Relaxed point defects in TiPt5Si (P4/mmm)

Each is one defect in a periodic cell, named by the atoms that it adds and removes. Nearby atoms may have rearranged, and its site needn't be the most stable one. Unless it was free, the lattice is the bulk crystal's, which may come from another functional.

One Pt vacancy (Pt39Si8Ti8), relaxed in PBEsol:
55
Lattice="0 -7.8662 6.7914 -7.8662 0 6.7914 -15.7324 -15.7324 13.5828" pbc="T T T"
Si -1.967 -1.967 3.396
Pt -1.964 -3.937 4.862
Pt -3.937 -1.964 4.862
Pt -5.9 -5.9 6.791
Pt -7.862 -9.835 8.721
Pt -3.937 -9.835 8.721
Pt -9.835 -7.862 8.721
Pt -5.9 -7.863 8.724
Pt -7.863 -5.9 8.724
Pt -9.835 -3.937 8.721
Si -9.833 -9.833 10.187
Si -5.9 -9.833 10.187
Si -9.833 -5.9 10.187
Pt -5.9 -11.802 11.65
Pt -11.802 -5.9 11.65
Pt -9.835 -11.804 11.653
Pt -11.804 -9.835 11.653
Pt -7.862 -9.831 11.653
Pt -9.831 -7.862 11.653
Pt -5.9 -7.842 11.705
Pt -7.842 -5.9 11.705
Ti -15.71 -15.71 13.583
Ti -11.822 -15.71 13.583
Pt -9.836 -13.766 13.583
Ti -15.71 -11.822 13.583
Ti -11.822 -11.822 13.583
Ti -7.868 -11.798 13.583
Pt -13.766 -9.836 13.583
Pt -9.833 -9.833 13.583
Ti -11.798 -7.868 13.583
Pt -15.728 -17.697 15.513
Pt -11.804 -17.697 15.513
Pt -17.697 -15.728 15.513
Pt -13.766 -15.708 15.46
Pt -15.708 -13.766 15.46
Pt -11.824 -13.766 15.46
Pt -17.697 -11.804 15.513
Pt -13.766 -11.824 15.46
Si -13.766 -13.766 16.944
Si -13.766 -17.699 16.978
Si -17.699 -13.766 16.978
Pt -15.728 -17.701 18.444
Pt -17.701 -15.728 18.444
Pt -13.766 -15.729 18.441
Pt -15.729 -13.766 18.441
Pt -13.766 -19.69 18.497
Pt -19.69 -13.766 18.497
Pt -17.695 -21.632 20.374
Ti -19.664 -19.664 20.374
Pt -21.632 -17.695 20.374
Pt -17.699 -17.699 20.374
Ti -15.734 -15.734 20.374
Pt -19.669 -21.632 22.307
Pt -21.632 -19.669 22.307
Si -21.632 -21.632 23.804
